Relaxed surfaces of NbMoO4 (Pbcn)

Miller indices refer to the conventional cell with roughly a = 4.8 Å, b = 11.9 Å, c = 4.8 Å. A slab's termination, or an adsorbate's site, needn't be the most stable one. Unless it was free, the lattice is the bulk crystal's, which may come from another functional.

A (001) slab (24 Mo, 24 Nb and 96 O atoms), relaxed in r2SCAN:
144
Lattice="9.5234 0 0 0 11.9031 0 0 0 28.4033" pbc="T T F"
O 0.583 3.644 7.269
O 5.345 3.644 7.269
O 1.798 9.596 7.269
O 6.559 9.596 7.269
O 1.24 0.797 7.378
O 6.002 0.797 7.378
O 1.141 6.749 7.378
O 5.902 6.749 7.378
Nb 0.298 2.1 8.254
Nb 5.06 2.1 8.254
Mo 4.738 5.312 8.298
Mo 9.499 5.312 8.298
Nb 2.082 8.051 8.254
Nb 6.844 8.051 8.254
Mo 2.405 11.263 8.298
Mo 7.167 11.263 8.298
O 3.604 0.894 8.832
O 8.366 0.894 8.832
O 3.538 6.846 8.832
O 8.3 6.846 8.832
O 3.567 3.736 9.063
O 8.329 3.736 9.063
O 3.575 9.688 9.063
O 8.337 9.688 9.063
O 1.335 2.228 9.812
O 6.097 2.228 9.812
O 1.199 5.07 9.809
O 5.961 5.07 9.809
O 1.046 8.18 9.812
O 5.808 8.18 9.812
O 1.182 11.022 9.809
O 5.944 11.022 9.809
Mo 2.445 0.622 10.573
Mo 7.207 0.622 10.573
Nb 2.486 3.818 10.623
Nb 7.247 3.818 10.623
Mo 4.697 6.573 10.573
Mo 9.459 6.573 10.573
Nb 4.657 9.77 10.623
Nb 9.419 9.77 10.623
O 3.463 2.255 11.439
O 8.225 2.255 11.439
O 3.679 8.207 11.439
O 8.441 8.207 11.439
O 3.451 5.179 11.481
O 8.213 5.179 11.481
O 3.692 11.13 11.481
O 8.453 11.13 11.481
O 1.15 0.825 12.155
O 5.912 0.825 12.155
O 1.034 3.712 12.17
O 5.796 3.712 12.17
O 1.231 6.776 12.155
O 5.992 6.776 12.155
O 1.347 9.663 12.17
O 6.108 9.663 12.17
Nb 0.081 2.167 13
Nb 4.843 2.167 13
Nb 2.3 8.119 13
Nb 7.062 8.119 13
Mo 4.759 5.342 13.051
Mo 9.521 5.342 13.052
Mo 2.383 11.294 13.052
Mo 7.145 11.294 13.051
O 3.654 0.846 13.791
O 8.416 0.846 13.791
O 3.488 6.797 13.791
O 8.25 6.797 13.791
O 3.696 3.712 13.858
O 8.458 3.712 13.858
O 3.447 9.663 13.858
O 8.208 9.663 13.858
O 1.314 2.228 14.55
O 6.076 2.228 14.55
O 1.067 8.18 14.55
O 5.828 8.18 14.55
O 1.272 5.093 14.616
O 6.033 5.093 14.616
O 1.109 11.045 14.616
O 5.871 11.045 14.616
Mo 2.379 0.597 15.354
Mo 7.141 0.598 15.354
Nb 2.461 3.772 15.407
Nb 7.223 3.772 15.407
Mo 0.002 6.549 15.354
Mo 4.764 6.549 15.354
Nb 4.681 9.724 15.407
Nb 9.443 9.724 15.407
O 3.413 2.229 16.238
O 8.175 2.229 16.238
O 3.729 8.18 16.238
O 8.491 8.18 16.238
O 3.53 5.116 16.251
O 8.292 5.115 16.251
O 3.613 11.067 16.251
O 8.374 11.067 16.251
O 1.071 0.762 16.924
O 5.832 0.762 16.924
O 1.31 6.713 16.924
O 6.072 6.713 16.924
O 1.08 3.685 16.97
O 5.842 3.685 16.97
O 1.301 9.637 16.97
O 6.063 9.637 16.97
Nb 0.105 2.12 17.783
Nb 4.866 2.12 17.783
Mo 0.064 5.319 17.834
Mo 4.826 5.319 17.834
Nb 2.276 8.071 17.783
Nb 7.038 8.071 17.783
Mo 2.317 11.271 17.834
Mo 7.079 11.271 17.834
O 3.581 0.869 18.6
O 8.343 0.869 18.6
O 3.717 3.712 18.596
O 8.479 3.712 18.596
O 3.561 6.82 18.6
O 8.323 6.82 18.6
O 3.426 9.663 18.596
O 8.187 9.663 18.596
O 1.186 2.205 19.343
O 5.948 2.205 19.343
O 1.195 8.156 19.343
O 5.956 8.157 19.343
O 1.224 5.048 19.575
O 5.986 5.048 19.575
O 1.157 10.999 19.575
O 5.919 10.999 19.575
Mo 2.355 0.631 20.109
Mo 7.117 0.631 20.109
Mo 0.025 6.582 20.109
Mo 4.787 6.582 20.109
Nb 2.678 3.841 20.153
Nb 7.44 3.841 20.153
Nb 4.464 9.793 20.153
Nb 9.226 9.793 20.153
O 3.621 5.144 21.026
O 8.383 5.144 21.026
O 3.522 11.096 21.026
O 8.283 11.096 21.026
O 2.955 2.299 21.144
O 7.717 2.299 21.144
O 4.187 8.251 21.144
O 8.949 8.251 21.144

A (010) slab (8 Mo, 8 Nb and 32 O atoms), relaxed in r2SCAN:
48
Lattice="4.7736 0 0 0 9.5234 0 0 0 25.1974" pbc="T T F"
O 4.668 3.656 7.306
O 4.668 8.418 7.306
O 2.725 1.274 7.381
O 2.725 6.036 7.381
Nb 1.32 2.479 7.745
Nb 1.319 7.242 7.745
Mo 3.724 0.033 8.815
Mo 3.724 4.795 8.815
O 0.438 1.388 8.936
O 0.438 6.15 8.935
O 2.065 3.629 8.969
O 2.065 8.391 8.969
Mo 1.061 0.056 10.345
Mo 1.061 4.818 10.345
O 2.777 1.224 10.368
O 4.272 3.53 10.41
O 2.777 5.986 10.368
O 4.272 8.292 10.41
Nb 3.454 2.392 11.721
Nb 3.454 7.154 11.721
O 0.23 1.094 11.918
O 1.914 3.682 11.893
O 0.23 5.855 11.918
O 1.915 8.444 11.893
O 2.617 1.287 13.279
O 4.301 3.46 13.305
O 2.617 6.049 13.279
O 4.301 8.222 13.305
Nb 1.067 4.75 13.477
Nb 1.067 9.512 13.477
O 0.39 1.157 14.83
O 1.885 3.612 14.788
O 0.39 5.918 14.829
O 1.885 8.374 14.787
Mo 3.448 2.325 14.853
Mo 3.447 7.087 14.852
O 4.452 3.513 16.229
O 4.452 8.275 16.228
O 2.825 0.993 16.262
O 2.825 5.755 16.261
Mo 1.337 2.347 16.383
Mo 1.337 7.109 16.382
Nb 3.706 4.663 17.452
Nb 3.706 9.425 17.453
O 0.338 1.106 17.816
O 0.339 5.869 17.816
O 2.281 3.487 17.892
O 2.281 8.248 17.891

A (111) slab (32 Mo, 32 Nb and 128 O atoms), relaxed in r2SCAN:
192
Lattice="12.8247 0 0 -3.5537 13.0084 0 0 0 27.5231" pbc="T T F"
O 3.734 0.21 7.494
O 6.04 3.938 7.452
O 1.957 6.715 7.494
O 4.264 10.442 7.452
O 11.525 0.507 7.82
O 6.543 1.165 7.84
O 9.749 7.011 7.82
O 4.766 7.669 7.84
O 1.019 4.249 8.064
O -0.758 10.753 8.064
Mo 7.403 2.974 8.282
Mo 5.626 9.478 8.282
O 8.682 4.605 8.409
Mo 0.248 6.131 8.371
O 6.905 11.109 8.409
Mo -1.529 12.635 8.371
O 1.609 1.606 8.474
O -0.168 8.11 8.474
O 9.348 1.994 8.602
O 7.571 8.498 8.602
Nb 5.07 0.551 8.717
O 3.661 4.907 8.731
Nb 3.293 7.056 8.717
O 1.884 11.411 8.731
Nb 10.024 0.114 8.839
Nb 8.247 6.619 8.839
Nb 2.388 3.371 8.876
Nb 0.611 9.876 8.876
O 4.234 2.361 9.051
O 11.355 5.255 9.143
O 2.457 8.865 9.05
O 9.578 11.759 9.143
Nb 10.258 3.681 9.341
Mo 5.495 4.071 9.347
Nb 8.482 10.185 9.341
Mo 3.718 10.575 9.347
O 6.505 5.854 9.437
O 4.728 12.359 9.437
Mo -0.063 0.802 9.46
Mo -1.84 7.306 9.46
O 11.879 2.652 9.62
O 10.102 9.156 9.62
O 1.306 6.204 10.024
O -0.471 12.708 10.024
O 7.159 2.979 10.24
O 5.383 9.483 10.24
O 10.955 0.149 10.446
O 9.178 6.653 10.446
O 5.807 0.43 10.607
O 4.03 6.934 10.608
O 1.928 3.342 10.702
O 0.151 9.846 10.702
O 9.711 3.701 11.105
O 7.934 10.206 11.105
O 0.938 0.796 11.306
O 4.638 4.075 11.284
O -0.839 7.3 11.306
O 2.861 10.579 11.284
Mo 5.664 5.935 11.371
Mo 3.887 12.44 11.371
Mo 0.081 2.647 11.479
Mo -1.696 9.151 11.479
O 8.643 1.142 11.745
O 6.866 7.646 11.745
O -0.287 4.634 11.806
Nb 0.709 6.295 11.838
O -2.064 11.138 11.806
Nb -1.068 12.8 11.838
Nb 7.854 3.016 12.03
Nb 6.077 9.52 12.03
O 3.599 1.521 12.142
O 7.488 5.016 12.058
O 1.822 8.025 12.142
O 5.711 11.52 12.058
Nb 3.236 3.474 12.379
Nb 1.459 9.978 12.379
Nb 10.285 0.206 12.537
O 11.317 1.835 12.49
O 2.457 5.325 12.474
Nb 8.508 6.71 12.537
O 9.541 8.339 12.49
O 0.68 11.829 12.474
Mo 5.423 0.519 12.593
Mo 3.646 7.024 12.593
Mo 10.924 3.84 12.82
Mo 9.147 10.345 12.82
O 6.339 2.401 12.948
O 10.104 5.7 12.935
O 4.562 8.905 12.948
O 8.327 12.204 12.935
O 1.352 2.794 13.178
O -0.425 9.299 13.178
O 5.263 6.007 13.401
O 3.487 12.511 13.401
O 9.07 3.173 13.617
O 7.293 9.677 13.617
O 0.202 6.351 13.905
O -1.575 12.855 13.905
O 4.005 3.515 14.124
O 2.229 10.019 14.124
O 9.694 0.225 14.349
O 7.917 6.729 14.349
O 4.708 0.619 14.577
O -0.834 3.822 14.589
O 2.932 7.123 14.577
O -2.611 10.326 14.589
Mo 11.172 5.682 14.706
Mo 9.395 12.187 14.706
Mo 5.625 2.499 14.932
Mo 3.848 9.003 14.932
O -0.269 1.184 15.036
Nb 0.762 2.812 14.992
O -2.045 7.688 15.036
Nb -1.015 9.316 14.992
O 6.814 4.2 15.053
Nb 6.032 6.048 15.146
O 5.038 10.704 15.053
Nb 4.255 12.552 15.146
O 7.449 1.498 15.381
O 5.672 8.002 15.381
Nb 3.193 0.002 15.495
O 1.782 4.507 15.469
Nb 1.416 6.507 15.495
O 0.006 11.011 15.469
Nb 8.563 3.226 15.684
O 9.561 4.888 15.717
Nb 6.786 9.73 15.684
O 7.784 11.392 15.717
O 2.406 1.878 15.783
O 0.629 8.382 15.783
Mo 10.966 0.371 16.049
Mo 9.19 6.875 16.049
O 10.108 2.219 16.217
Mo 3.607 3.588 16.154
O 4.632 5.45 16.244
O 8.331 8.723 16.217
Mo 1.83 10.092 16.154
O 2.856 11.954 16.244
O -0.441 5.823 16.421
O -2.218 12.327 16.421
O 7.341 6.181 16.823
O 5.565 12.685 16.823
O 5.241 2.591 16.918
O 3.464 9.095 16.918
O 0.09 2.872 17.083
O -1.687 9.376 17.083
O 3.888 0.04 17.285
O 2.111 6.545 17.285
O 7.971 3.327 17.498
O 6.194 9.831 17.498
O 11.988 0.36 17.905
O 10.212 6.864 17.905
Mo 11.106 2.214 18.066
O 2.766 3.666 18.086
Mo 9.329 8.718 18.066
O 0.989 10.17 18.086
Mo 3.774 5.451 18.179
Nb -0.989 5.845 18.185
Mo 1.997 11.955 18.179
Nb -2.766 12.349 18.185
O 10.745 4.26 18.377
O 8.968 10.765 18.377
O 6.811 0.657 18.475
O 5.034 7.161 18.475
Nb 6.884 6.148 18.65
Nb 5.107 12.652 18.65
Nb 1.022 2.904 18.69
Nb -0.755 9.408 18.69
Nb 5.975 2.463 18.808
O 5.609 4.616 18.797
Nb 4.198 8.968 18.808
O 3.832 11.121 18.797
O 1.705 1.028 18.926
O -0.072 7.532 18.926
O 9.435 1.41 19.054
O 0.589 4.914 19.12
O 7.659 7.914 19.054
O -1.188 11.418 19.12
Mo 3.64 0.041 19.242
Mo 9.025 3.39 19.151
Mo 1.863 6.545 19.242
Mo 7.248 9.894 19.151
O 8.255 5.274 19.46
O 6.478 11.778 19.46
O 4.503 1.851 19.686
O -0.477 2.507 19.706
O 2.726 8.355 19.686
O -2.254 9.011 19.706
O 7.315 2.809 20.025
O 5.538 9.313 20.025
O 3.227 5.583 20.074
O 1.45 12.087 20.074

A (101) slab (32 Mo, 32 Nb and 128 O atoms), relaxed in r2SCAN:
192
Lattice="11.9031 0 0 0 13.4851 0 0 0 29.2892" pbc="T T F"
O 2.358 5.858 7.478
O 2.358 12.601 7.478
O 6.573 3.874 8.177
O 6.573 10.616 8.177
O 0.894 3.835 8.508
O 3.723 3.758 8.532
O 3.723 10.501 8.532
O 0.894 10.577 8.508
O 3.762 1.177 8.679
O 3.762 7.92 8.679
O 6.71 1.122 8.818
Mo 5.423 2.631 8.765
Mo 0.686 5.845 8.797
O 6.71 7.865 8.818
Mo 5.423 9.373 8.765
Mo 0.686 12.588 8.797
O 0.911 1.109 8.866
Nb 3.555 6.007 8.852
O 0.911 7.852 8.866
Nb 3.555 12.749 8.852
Nb 2.136 2.615 8.997
Nb 2.136 9.357 8.997
O 9.693 0.898 9.102
O 9.693 7.64 9.102
O 5.198 5.612 9.875
O 5.198 12.354 9.875
Nb 8.087 0.716 10.001
O 8.23 5.44 9.998
O 11.024 5.42 9.99
Nb 8.087 7.458 10.001
O 8.23 12.182 9.998
O 11.024 12.163 9.99
O 2.206 5.745 10.128
O 2.206 12.488 10.128
Mo 6.575 4.171 10.225
Mo 6.575 10.914 10.225
Mo 11.281 0.732 10.316
Mo 11.281 7.475 10.316
O 8.275 2.851 10.356
O 8.275 9.594 10.356
O 11.059 2.766 10.645
O 11.059 9.509 10.645
O 5.076 2.691 10.712
Nb 9.721 4.128 10.683
O 5.076 9.433 10.712
Nb 9.721 10.871 10.683
O 2.225 2.705 10.84
O 2.225 9.448 10.84
O 6.916 0.577 11.619
O 6.916 7.319 11.619
O 9.687 0.564 11.695
O 9.687 7.307 11.695
O 0.814 0.49 11.855
O 3.736 0.519 11.9
O 0.814 7.232 11.855
O 3.736 7.262 11.9
Mo 5.382 5.94 11.971
Mo 5.382 12.682 11.971
Mo 0.616 2.552 12.215
O 3.737 4.591 12.225
Mo 0.616 9.294 12.215
O 3.737 11.334 12.225
Nb 3.877 2.573 12.276
O 6.793 4.406 12.269
Nb 2.176 5.987 12.345
Nb 3.877 9.315 12.276
O 6.793 11.148 12.269
Nb 2.176 12.729 12.345
O 0.895 4.549 12.368
O 0.895 11.292 12.368
O 9.637 4.398 12.493
O 9.637 11.14 12.492
O 2.321 2.389 13.441
O 2.321 9.131 13.441
O 8.248 2.274 13.539
O 8.248 9.016 13.539
Mo 6.749 0.774 13.618
Nb 9.621 0.787 13.578
O 11.051 2.193 13.56
O 5.206 2.273 13.565
Mo 6.749 7.516 13.618
Nb 9.621 7.53 13.578
O 11.051 8.935 13.56
O 5.206 9.016 13.565
Nb 7.861 4.167 13.817
Mo 11.32 4.202 13.833
Nb 7.861 10.909 13.817
Mo 11.32 10.945 13.833
O 5.247 6.121 14.022
O 8.235 6.078 13.977
O 8.235 12.821 13.977
O 5.247 12.864 14.022
O 11.068 6.235 14.054
O 11.068 12.978 14.054
O 2.299 6.145 14.215
O 2.299 12.888 14.215
O 9.603 3.984 15.075
O 9.603 10.726 15.075
O 0.839 3.894 15.236
O 0.839 10.636 15.236
O 3.664 4.043 15.312
O 6.657 4.002 15.269
O 6.657 10.744 15.269
O 3.664 10.786 15.312
Mo 0.582 5.921 15.459
Nb 4.04 5.952 15.472
Mo 0.582 12.664 15.459
Nb 4.04 12.695 15.472
O 6.694 1.108 15.727
O 0.848 1.192 15.731
Nb 2.282 2.589 15.712
Mo 5.153 2.607 15.673
O 0.848 7.935 15.731
O 6.695 7.851 15.727
Nb 2.282 9.332 15.712
Mo 5.153 9.349 15.673
O 3.658 1.105 15.751
O 3.658 7.847 15.751
O 9.581 0.991 15.851
O 9.581 7.733 15.851
O 2.266 5.728 16.797
O 2.266 12.471 16.797
Nb 9.724 4.141 16.946
O 11.006 5.577 16.922
Nb 9.724 10.884 16.946
O 11.006 12.319 16.922
Nb 8.025 0.812 17.015
O 5.107 5.717 17.021
Nb 8.025 7.555 17.015
O 5.107 12.46 17.021
Mo 11.288 0.833 17.082
O 8.164 5.532 17.067
Mo 11.288 7.575 17.082
O 8.164 12.275 17.067
Mo 6.519 4.186 17.32
Mo 6.519 10.928 17.32
O 8.165 2.862 17.394
O 11.085 2.894 17.434
O 8.165 9.605 17.394
O 11.085 9.636 17.434
O 2.212 2.817 17.593
O 2.212 9.559 17.593
O 4.985 2.803 17.672
O 4.985 9.546 17.672
O 9.674 0.674 18.452
O 9.674 7.417 18.452
O 0.847 0.612 18.646
O 6.824 0.687 18.579
Nb 2.184 5.99 18.607
O 0.847 7.354 18.646
O 6.824 7.43 18.579
Nb 2.184 12.732 18.607
O 3.628 0.531 18.934
O 3.628 7.273 18.934
Mo 0.619 2.644 18.967
Mo 0.619 9.386 18.967
Mo 5.326 5.95 19.065
Mo 5.326 12.693 19.065
O 9.698 4.377 19.165
O 9.698 11.12 19.165
Nb 3.818 2.66 19.291
O 0.876 4.701 19.294
O 3.671 4.682 19.292
Nb 3.818 9.402 19.291
O 0.876 11.444 19.294
O 3.671 11.425 19.292
O 6.703 4.51 19.415
O 6.703 11.253 19.415
O 2.208 2.484 20.182
O 2.208 9.226 20.182
Nb 9.767 0.766 20.294
Nb 9.767 7.508 20.294
O 10.995 2.27 20.426
Nb 8.347 4.116 20.438
O 10.995 9.012 20.426
Nb 8.346 10.858 20.438
Mo 6.48 0.747 20.527
O 5.195 2.259 20.475
Mo 11.22 4.276 20.493
Mo 6.48 7.489 20.527
O 5.195 9.002 20.475
Mo 11.22 11.019 20.493
O 8.141 2.202 20.61
O 8.141 8.944 20.61
O 11.007 6.286 20.782
O 8.179 6.363 20.76
O 11.007 13.029 20.782
O 8.179 13.105 20.76
O 5.329 6.247 21.113
O 5.329 12.99 21.113
O 9.543 4.263 21.81
O 9.543 11.006 21.81
